Relaxed point defects in Y2LuPt (Pnma)

Each is one defect in a periodic cell, named by the atoms that it adds and removes. Nearby atoms may have rearranged, and its site needn't be the most stable one. Unless it was free, the lattice is the bulk crystal's, which may come from another functional.

One interstitial H atom (HLu4Pt4Y8, net moment 0.9 μB), relaxed in r2SCAN with the lattice free:
17
Lattice="-0.0214 0.2064 6.402 7.0449 -0.0035 -0.0232 -0.0045 9.7424 0.3082" pbc="T T T"
Pt 2.624 2.757 0.42
Y 4.657 0.813 1.091
Lu 6.75 7.424 1.131
Y 4.736 4.425 1.335
Y 1.182 0.763 2.049
Y 1.165 4.387 2.246
Lu 3.217 7.487 2.531
Pt 6.16 2.471 2.978
Pt 0.754 7.669 3.716
Lu 3.711 2.592 4.235
Y 5.761 5.757 4.518
Y 5.691 9.373 4.658
H 4.138 0.8 5.313
Y 2.187 5.715 5.413
Lu 0.198 2.732 5.555
Y 2.258 9.343 5.558
Pt 4.262 7.374 6.382
